Relaxed crystal structures

SrO (P63/mmc), relaxed in r2SCAN+rVV10:
{"group": "P6_3/mmc", "cell": {"a": 3.587, "c": 12.204}, "sites": [["Sr", "4f", "1/3", "2/3", 0.1231], ["O", "2a", 0, 0, 0], ["O", "2d", "1/3", "2/3", 0.75]]}

SrO (P63/mmc), relaxed in r2SCAN+rVV10:
{"group": "P6_3/mmc", "cell": {"a": 3.598, "c": 18.102}, "sites": [["Sr", "2b", 0, 0, 0.25], ["Sr", "4f", "1/3", "2/3", 0.5826], ["O", "2a", 0, 0, 0], ["O", "4f", "1/3", "2/3", 0.1649]]}

KSrTaO4 (P4/nmm), relaxed in r2SCAN+rVV10:
{"group": "P4/nmm", "origin": 2, "cell": {"a": 3.96, "c": 13.176}, "sites": [["K", "2c", 0.25, 0.25, 0.5922], ["Sr", "2c", 0.25, 0.25, 0.9021], ["Ta", "2c", 0.25, 0.25, 0.2476], ["O", "2c", 0.25, 0.25, 0.0866], ["O", "2c", 0.25, 0.25, 0.3885], ["O", "4f", 0.75, 0.25, 0.2342]]}
